Relaxed crystal structures

MoCr2C2 (Cmcm), relaxed in r2SCAN:
{"group": "Cmcm", "cell": {"a": 2.878, "b": 9.706, "c": 7.389}, "sites": [["Cr", "8f", 0, 0.142, 0.0812], ["Mo", "4c", 0, 0.4058, 0.25], ["C", "4c", 0, 0.7487, 0.25], ["C", "4b", 0, 0.5, 0]]}

MoCr2C2 (Cmcm), no spin, relaxed in r2SCAN:
{"group": "Cmcm", "cell": {"a": 2.81, "b": 9.31, "c": 7.42}, "sites": [["Cr", "8f", 0, 0.1409, 0.0753], ["Mo", "4c", 0, 0.3991, 0.25], ["C", "4c", 0, 0.7291, 0.25], ["C", "4b", 0, 0.5, 0]]}

VMo2C2 (Pbcn), relaxed in r2SCAN:
{"group": "Pbcn", "cell": {"a": 14.415, "b": 5.977, "c": 5.146}, "sites": [["Mo", "8d", 0.2522, 0.8818, 0.7382], ["V", "8d", 0.0817, 0.8864, 0.0907], ["Mo", "8d", 0.0839, 0.3739, 0.0798], ["C", "8d", 0.1694, 0.8791, 0.4073], ["C", "4c", 0, 0.1232, 0.25], ["C", "4c", 0, 0.6346, 0.25]]}

VMo2C2 (Pnma), relaxed in r2SCAN:
{"group": "Pnma", "cell": {"a": 14.396, "b": 2.971, "c": 5.168}, "sites": [["Mo", "4c", 0.2509, 0.25, 0.2725], ["V", "4c", 0.0814, 0.25, 0.5749], ["Mo", "4c", 0.9149, 0.25, 0.9163], ["C", "4c", 0.001, 0.25, 0.2557], ["C", "4c", 0.8313, 0.25, 0.5667]]}

TiMo2C2 (Pbcn), relaxed in r2SCAN:
{"group": "Pbcn", "cell": {"a": 14.633, "b": 6.053, "c": 5.231}, "sites": [["Mo", "8d", 0.2523, 0.8846, 0.748], ["Ti", "8d", 0.0843, 0.8819, 0.0909], ["Mo", "8d", 0.0819, 0.3721, 0.0757], ["C", "8d", 0.1726, 0.8745, 0.4193], ["C", "4c", 0, 0.1271, 0.25], ["C", "4c", 0, 0.6265, 0.25]]}

TiMo2C2 (Pbcn), relaxed in PBEsol:
{"group": "Pbcn", "cell": {"a": 14.542, "b": 6.013, "c": 5.198}, "sites": [["Mo", "8d", 0.2521, 0.8839, 0.7485], ["Ti", "8d", 0.0844, 0.8815, 0.0907], ["Mo", "8d", 0.0817, 0.3714, 0.0761], ["C", "8d", 0.1722, 0.8741, 0.4194], ["C", "4c", 0, 0.1268, 0.25], ["C", "4c", 0, 0.6267, 0.25]]}

TiMo2C2 (R-3m), relaxed in PBEsol:
{"group": "R-3m", "cell": {"a": 2.998, "c": 21.646}, "sites": [["Ti", "3a", 0, 0, 0], ["Mo", "6c", 0, 0, 0.2202], ["C", "6c", 0, 0, 0.3924]]}

TiMo2C2 (Pnma), relaxed in PBEsol:
{"group": "Pnma", "cell": {"a": 14.517, "b": 3.004, "c": 5.2}, "sites": [["Mo", "4c", 0.2499, 0.25, 0.259], ["Ti", "4c", 0.0832, 0.25, 0.5788], ["Mo", "4c", 0.917, 0.25, 0.9127], ["C", "4c", 0.0017, 0.25, 0.2499], ["C", "4c", 0.829, 0.25, 0.5792]]}

TiMo2C2 (Cmc21), relaxed in PBEsol:
{"group": "Cmc2_1", "cell": {"a": 8.988, "b": 5.189, "c": 14.604}, "sites": [["Ti", "4a", 0, 0.316, 0.085], ["Ti", "8b", 0.3253, 0.3409, 0.0824], ["Mo", "4a", 0, 0.0093, 0.2545], ["Mo", "8b", 0.3266, -0.0091, 0.2555], ["Mo", "4a", 0, 0.3363, 0.4184], ["Mo", "8b", 0.3354, 0.3312, 0.4148], ["C", "4a", 0, 0.0017, -0.0006], ["C", "8b", 0.3342, -0.0015, -0.0004], ["C", "8b", 0.3325, 0.6644, 0.171], ["C", "4a", 0, 0.6638, 0.3255]]}

VMo2C2 (Cmc21), relaxed in r2SCAN:
{"group": "Cmc2_1", "cell": {"a": 8.953, "b": 5.171, "c": 14.436}, "sites": [["V", "4a", 0, 0.3066, 0.083], ["V", "8b", 0.321, 0.3458, 0.0804], ["Mo", "4a", 0, 0.0063, 0.2513], ["Mo", "8b", 0.3283, -0.009, 0.2519], ["Mo", "4a", 0, 0.334, 0.4197], ["Mo", "8b", 0.3339, 0.3347, 0.4159], ["C", "4a", 0, 0.0005, 0.0033], ["C", "8b", 0.3365, -0.0027, 0.0032], ["C", "8b", 0.3321, 0.6632, 0.1663], ["C", "4a", 0, 0.6636, 0.3245]]}

VMo2C2 (C2/m), relaxed in r2SCAN:
{"group": "C2/m", "cell": {"a": 5.158, "b": 8.925, "c": 14.484, "beta": 90.03}, "sites": [["V", "4i", 0.3127, 0, 0.0742], ["V", "8j", 0.3458, 0.3217, 0.08], ["Mo", "4i", 0.013, 0, 0.2481], ["Mo", "8j", 0.9959, 0.3276, 0.2493], ["Mo", "4i", 0.331, 0, 0.4108], ["Mo", "8j", 0.3324, 0.3325, 0.4124], ["C", "2a", 0, 0, 0], ["C", "4g", 0, 0.3353, 0], ["C", "2c", 0, 0, 0.5], ["C", "4h", 0, 0.3378, 0.5], ["C", "8j", 0.6699, 0.3336, 0.1637], ["C", "4i", 0.6698, 0, 0.3223]]}

VMo2C2 (Cm), relaxed in r2SCAN:
{"group": "Cm", "cell": {"a": 5.119, "b": 8.995, "c": 7.262, "beta": 90.85}, "sites": [["V", "2a", 0.312, 0, 0.158], ["V", "4b", 0.3488, 0.3204, 0.1585], ["Mo", "2a", 0.0025, 0, 0.4928], ["Mo", "4b", 1.0013, 0.33, 0.5007], ["Mo", "2a", 0.6637, 0, 0.8369], ["Mo", "4b", 0.6615, 0.3334, 0.8272], ["C", "2a", 0.0017, 0, 0.0027], ["C", "4b", -0.0032, 0.3361, 0.0026], ["C", "4b", 0.6733, 0.3346, 0.3273], ["C", "2a", 0.3309, 0, 0.6569]]}
